Relaxed surfaces of MnAlSi (P4/nmm)

Miller indices refer to the conventional cell with roughly a = 3.8 Å, c = 5.7 Å. A slab's termination, or an adsorbate's site, needn't be the most stable one. Unless it was free, the lattice is the bulk crystal's, which may come from another functional.

A (115) slab (20 Al, 20 Mn and 20 Si atoms, net moment 47.1 μB), relaxed in r2SCAN:
60
Lattice="5.3457 0 0 2.6728 14.5861 0 0 0 26.1766" pbc="T T F"
Al 4.009 0.227 7.213
Si 1.336 0.341 7.372
Al 4.009 12.475 8.17
Mn 2.664 2.149 8.308
Mn 5.355 2.149 8.308
Si 6.682 12.51 8.345
Si 1.336 4.003 9.097
Al 6.682 9.998 9.217
Al 4.009 4.112 9.368
Si 4.009 10.069 9.365
Mn 2.67 14.362 9.457
Mn 5.348 14.362 9.457
Si 4.009 1.618 10.298
Al 4.009 7.597 10.274
Si 6.682 7.688 10.449
Mn 2.678 11.954 10.415
Mn 5.34 11.954 10.415
Al 1.336 1.769 10.528
Al 1.336 5.166 11.311
Si 4.009 13.806 11.372
Mn 2.673 9.546 11.475
Mn 5.345 9.546 11.475
Si 4.009 5.286 11.597
Al 6.682 13.886 11.61
Si 6.682 11.374 12.374
Al 4.009 2.753 12.49
Mn 2.667 7.115 12.551
Mn 5.352 7.115 12.551
Al 4.009 11.467 12.612
Si 1.336 2.858 12.737
Si 4.009 8.956 13.44
Al 1.336 0.347 13.565
Mn 2.679 4.699 13.625
Mn 5.34 4.699 13.625
Al 6.682 9.061 13.687
Si 4.009 0.44 13.802
Si 1.336 6.528 14.58
Al 6.682 12.514 14.567
Mn 2.673 2.268 14.701
Mn 5.346 2.268 14.701
Si 4.009 12.594 14.804
Al 4.009 6.648 14.866
Al 4.009 10.046 15.649
Si 4.009 4.126 15.727
Mn 2.678 14.446 15.762
Mn 5.34 14.446 15.762
Al 1.336 4.217 15.903
Si 6.682 10.196 15.879
Mn 2.67 12.038 16.72
Mn 5.348 12.038 16.72
Si 1.336 1.745 16.812
Al 6.682 7.702 16.808
Al 4.009 1.816 16.96
Si 4.009 7.811 17.08
Si 6.682 13.89 17.832
Mn 2.682 9.665 17.869
Mn 5.336 9.665 17.869
Al 4.009 13.925 18.006
Si 4.009 11.473 18.805
Al 6.682 11.587 18.964

A (223) slab (20 Al, 20 Mn and 20 Si atoms, net moment 47.2 μB), relaxed in r2SCAN:
60
Lattice="5.3457 0 0 2.6728 14.1738 0 0 0 24.6384" pbc="T T F"
Si 4.009 0.395 7.148
Al 1.336 0.609 7.418
Mn 2.675 12.556 7.404
Mn 5.343 12.556 7.404
Al 4.009 10.301 7.502
Si 6.682 10.573 7.618
Si 1.336 6.802 8.215
Al 4.009 2.626 8.307
Al 4.009 7.049 8.298
Si 1.336 2.841 8.501
Mn 2.68 4.84 8.484
Mn 5.339 4.84 8.484
Si 4.009 13.092 9.422
Al 6.682 13.378 9.523
Al 6.682 8.841 9.613
Mn 2.664 11.098 9.664
Mn 5.355 11.098 9.664
Si 4.009 9.073 9.792
Si 4.009 5.359 10.45
Al 1.336 1.1 10.611
Mn 2.667 3.318 10.618
Mn 5.351 3.318 10.618
Al 1.336 5.595 10.576
Si 4.009 1.306 10.803
Si 6.682 11.647 11.618
Mn 2.669 9.6 11.815
Mn 5.349 9.6 11.815
Al 4.009 11.838 11.772
Al 4.009 7.362 11.885
Si 6.682 7.578 12.04
Si 1.336 3.854 12.599
Mn 2.669 1.832 12.824
Mn 5.349 1.832 12.824
Al 4.009 4.07 12.753
Al 6.682 13.768 12.866
Si 4.009 13.959 13.02
Si 4.009 10.126 13.835
Mn 2.667 8.114 14.021
Mn 5.351 8.114 14.021
Al 6.682 10.332 14.027
Al 1.336 5.837 14.063
Si 4.009 6.073 14.189
Si 4.009 2.359 14.846
Mn 2.664 0.334 14.975
Mn 5.355 0.334 14.975
Al 1.336 2.591 15.025
Al 4.009 12.228 15.115
Si 6.682 12.514 15.216
Si 6.682 8.591 16.137
Mn 2.68 6.592 16.154
Mn 5.339 6.592 16.154
Al 4.009 4.383 16.341
Al 4.009 8.806 16.332
Si 1.336 4.63 16.423
Si 1.336 0.859 17.02
Al 4.009 1.131 17.136
Al 6.682 10.823 17.221
Mn 2.67 13.05 17.234
Mn 5.348 13.05 17.234
Si 4.009 11.037 17.49

A (113) slab (14 Al, 14 Mn and 14 Si atoms, net moment 32.3 μB), relaxed in r2SCAN:
42
Lattice="5.3457 0 0 2.6728 9.9221 0 0 0 25.0881" pbc="T T F"
Al 4.009 1.208 7.203
Si 1.336 1.341 7.327
Mn 2.661 3.307 7.872
Mn 5.357 3.307 7.872
Si 6.682 5.286 8.245
Al 4.009 5.454 8.47
Al 4.009 9.061 8.622
Si 6.682 9.166 8.814
Mn 2.673 1.261 9.499
Mn 5.345 1.261 9.499
Si 4.009 3.227 9.935
Al 1.336 3.412 10.133
Al 6.682 6.85 10.185
Si 4.009 7.032 10.423
Mn 2.671 9.005 10.933
Mn 5.347 9.005 10.933
Si 1.336 1.081 11.479
Al 4.009 1.228 11.686
Al 4.009 4.759 11.869
Si 1.336 4.91 12.094
Mn 2.678 6.884 12.544
Mn 5.341 6.884 12.544
Si 6.682 8.857 12.995
Al 4.009 9.008 13.22
Al 1.336 2.617 13.402
Si 4.009 2.764 13.609
Mn 2.671 4.762 14.155
Mn 5.347 4.762 14.155
Si 4.009 6.735 14.666
Al 6.682 6.917 14.903
Al 4.009 0.433 14.955
Si 1.336 0.619 15.153
Mn 2.672 2.585 15.589
Mn 5.346 2.585 15.589
Si 1.336 4.602 16.274
Al 4.009 4.707 16.466
Al 4.009 8.313 16.618
Si 6.682 8.481 16.843
Mn 2.684 0.538 17.216
Mn 5.334 0.538 17.216
Si 4.009 2.504 17.761
Al 1.336 2.637 17.885

A (114) slab (18 Al, 18 Mn and 18 Si atoms, net moment 41.2 μB), relaxed in r2SCAN:
54
Lattice="5.3457 0 0 0 12.1842 0 0 0 26.4426" pbc="T T F"
Al 4.009 0.635 7.229
Si 1.336 0.752 7.372
Mn 0.009 2.631 8.154
Mn 2.663 2.631 8.154
Al 1.336 10.588 8.377
Si 4.009 10.641 8.567
Si 1.336 4.55 8.758
Al 4.009 4.685 9.004
Mn 0 0.391 9.512
Mn 2.673 0.391 9.512
Al 4.009 8.224 9.604
Si 1.336 8.339 9.753
Si 4.009 2.294 10.187
Al 1.336 2.467 10.401
Mn 0.008 10.275 10.662
Mn 2.665 10.275 10.662
Al 1.336 5.865 10.867
Si 4.009 6.012 11.138
Si 1.336 0 11.469
Al 4.009 0.102 11.696
Mn 0.009 7.916 11.867
Mn 2.663 7.916 11.867
Al 4.009 3.57 12.301
Si 1.336 3.697 12.536
Si 4.009 9.818 12.631
Al 1.336 9.936 12.868
Mn 2.675 5.606 13.221
Mn 5.343 5.606 13.221
Al 1.336 1.275 13.575
Si 4.009 1.394 13.812
Si 1.336 7.514 13.907
Al 4.009 7.641 14.142
Mn 0.009 3.295 14.575
Mn 2.663 3.295 14.575
Al 4.009 11.11 14.747
Si 1.336 11.211 14.973
Si 4.009 5.199 15.304
Al 1.336 5.346 15.575
Mn 0.008 0.936 15.78
Mn 2.665 0.936 15.78
Al 1.336 8.744 16.041
Si 4.009 8.917 16.256
Si 1.336 2.872 16.689
Al 4.009 2.988 16.839
Mn 0 10.82 16.931
Mn 2.673 10.82 16.931
Al 4.009 6.527 17.438
Si 1.336 6.661 17.685
Si 4.009 0.57 17.875
Al 1.336 0.623 18.065
Mn 0.009 8.58 18.289
Mn 2.663 8.58 18.289
Si 1.336 10.459 19.071
Al 4.009 10.576 19.214

A (101) slab (8 Al, 8 Mn and 8 Si atoms, net moment 18.4 μB), relaxed in r2SCAN:
24
Lattice="3.78 0 0 0 6.9598 0 0 0 26.5887" pbc="T T F"
Al 1.89 1.481 7.452
Mn 1.89 5.942 7.805
Si 1.89 3.687 8.46
Si 0 0.215 8.553
Mn 0 4.914 9.389
Al 0 2.4 9.832
Al 1.89 6.414 10.371
Mn 1.89 3.869 10.947
Si 1.89 1.553 11.646
Si 0 5.173 11.784
Mn 0 2.843 12.496
Al 0 0.309 13.098
Al 1.89 4.372 13.491
Mn 1.89 1.838 14.093
Si 1.89 6.468 14.805
Si 0 3.128 14.942
Mn 0 0.812 15.642
Al 0 5.227 16.218
Al 1.89 2.281 16.757
Mn 1.89 6.727 17.2
Si 1.89 4.466 18.036
Si 0 0.995 18.128
Mn 0 5.699 18.784
Al 0 3.2 19.137

A (213) slab (18 Al, 18 Mn and 18 Si atoms, net moment 42.7 μB), relaxed in r2SCAN:
54
Lattice="7.92 0 0 1.8041 8.2575 0 0 0 25.3037" pbc="T T F"
Mn 7.873 7.829 7.22
Si 4.101 0.876 7.537
Al 2.172 6.615 7.45
Si 8.099 0.882 7.55
Mn 6.093 2.174 7.863
Al 3.87 3.472 7.958
Al 8.325 3.369 8.367
Mn 6.081 4.703 8.58
Si 4.142 6.028 8.713
Si 8.072 5.967 8.78
Al 2.067 0.406 9.121
Mn 6.097 7.345 9.166
Al 6.562 0.301 9.694
Mn 4.309 1.675 9.853
Si 2.269 2.98 9.985
Si 6.335 2.939 10.21
Al 2.076 5.631 10.422
Mn 4.287 4.262 10.475
Al 6.543 5.522 10.983
Mn 4.3 6.848 11.067
Si 2.266 8.152 11.307
Si 6.347 8.14 11.441
Mn 2.484 1.191 11.683
Al 8.19 2.531 11.775
Al 4.737 2.419 12.271
Mn 2.488 3.786 12.329
Si 8.383 5.098 12.559
Si 4.552 5.053 12.745
Mn 2.527 6.366 12.974
Al 8.199 7.733 13.033
Al 4.745 7.62 13.529
Mn 0.728 0.703 13.621
Si 6.589 2.011 13.862
Si 2.75 1.999 13.997
Mn 8.636 3.303 14.236
Al 6.393 4.629 14.321
Mn 8.649 5.889 14.829
Al 2.939 4.521 14.882
Si 6.6 7.212 15.093
Si 2.746 7.172 15.318
Mn 6.822 0.219 15.451
Al 4.569 1.593 15.61
Mn 6.839 2.807 16.138
Al 1.144 1.488 16.183
Si 4.864 4.184 16.523
Si 8.793 4.124 16.59
Mn 6.855 5.448 16.724
Al 4.611 6.783 16.937
Al 9.066 6.68 17.346
Mn 6.843 7.977 17.441
Si 3.032 1.012 17.753
Si 7.031 1.018 17.767
Al 2.844 3.536 17.853
Mn 5.062 2.323 18.084

A (102) slab (10 Al, 10 Mn and 10 Si atoms, net moment 23.5 μB), relaxed in r2SCAN:
30
Lattice="3.78 0 0 0 9.5553 0 0 0 24.8377" pbc="T T F"
Si 1.89 2.48 7.176
Mn 1.89 4.918 7.213
Al 1.89 7.613 7.625
Al 0 0.875 7.998
Si 0 5.963 8.29
Mn 0 3.488 8.399
Si 1.89 9.212 9.484
Mn 1.89 2.037 9.597
Al 1.89 4.634 9.823
Al 0 7.518 10.325
Mn 0 0.55 10.724
Si 0 2.986 10.778
Si 1.89 6.197 11.728
Mn 1.89 8.636 11.876
Al 1.89 1.694 12.137
Al 0 4.542 12.7
Mn 0 7.155 12.961
Si 0 0.038 13.109
Si 1.89 3.25 14.06
Mn 1.89 5.686 14.113
Al 1.89 8.273 14.512
Al 0 1.602 15.015
Mn 0 4.199 15.24
Si 0 6.579 15.354
Mn 1.89 2.748 16.438
Si 1.89 0.273 16.547
Al 1.89 5.361 16.84
Al 0 8.178 17.212
Mn 0 1.318 17.624
Si 0 3.756 17.662
